Relaxed crystal structures

Li2LaMg (Fm-3m), relaxed in r2SCAN:
{"group": "Fm-3m", "cell": {"a": 7.399}, "sites": [["Li", "8c", 0.25, 0.25, 0.25], ["Mg", "4a", 0, 0, 0], ["La", "4b", 0.5, 0.5, 0.5]]}

Ca2LaMg (P4/mmm), relaxed in r2SCAN:
{"group": "P4/mmm", "cell": {"a": 5.088, "c": 5.582}, "sites": [["Mg", "1a", 0, 0, 0], ["La", "1c", 0.5, 0.5, 0], ["Ca", "2e", 0, 0.5, 0.5]]}

LiCa2Mg (Fm-3m), relaxed in r2SCAN:
{"group": "Fm-3m", "cell": {"a": 7.992}, "sites": [["Ca", "8c", 0.25, 0.25, 0.25], ["Mg", "4a", 0, 0, 0], ["Li", "4b", 0.5, 0.5, 0.5]]}

LiSr2Mg (Fm-3m), relaxed in r2SCAN:
{"group": "Fm-3m", "cell": {"a": 8.459}, "sites": [["Sr", "8c", 0.25, 0.25, 0.25], ["Mg", "4a", 0, 0, 0], ["Li", "4b", 0.5, 0.5, 0.5]]}

Li2LaMg (F-43m), relaxed in r2SCAN:
{"group": "F-43m", "cell": {"a": 7.533}, "sites": [["La", "4a", 0, 0, 0], ["Li", "4b", 0.5, 0.5, 0.5], ["Mg", "4c", 0.25, 0.25, 0.25], ["Li", "4d", 0.75, 0.75, 0.75]]}

Li2BaMg (Fm-3m), relaxed in r2SCAN:
{"group": "Fm-3m", "cell": {"a": 8.006}, "sites": [["Li", "8c", 0.25, 0.25, 0.25], ["Mg", "4a", 0, 0, 0], ["Ba", "4b", 0.5, 0.5, 0.5]]}

LiCa2Mg (P4/mmm), relaxed in r2SCAN:
{"group": "P4/mmm", "cell": {"a": 3.967, "c": 8.08}, "sites": [["Mg", "1a", 0, 0, 0], ["Li", "1b", 0, 0, 0.5], ["Ca", "2h", 0.5, 0.5, 0.2473]]}
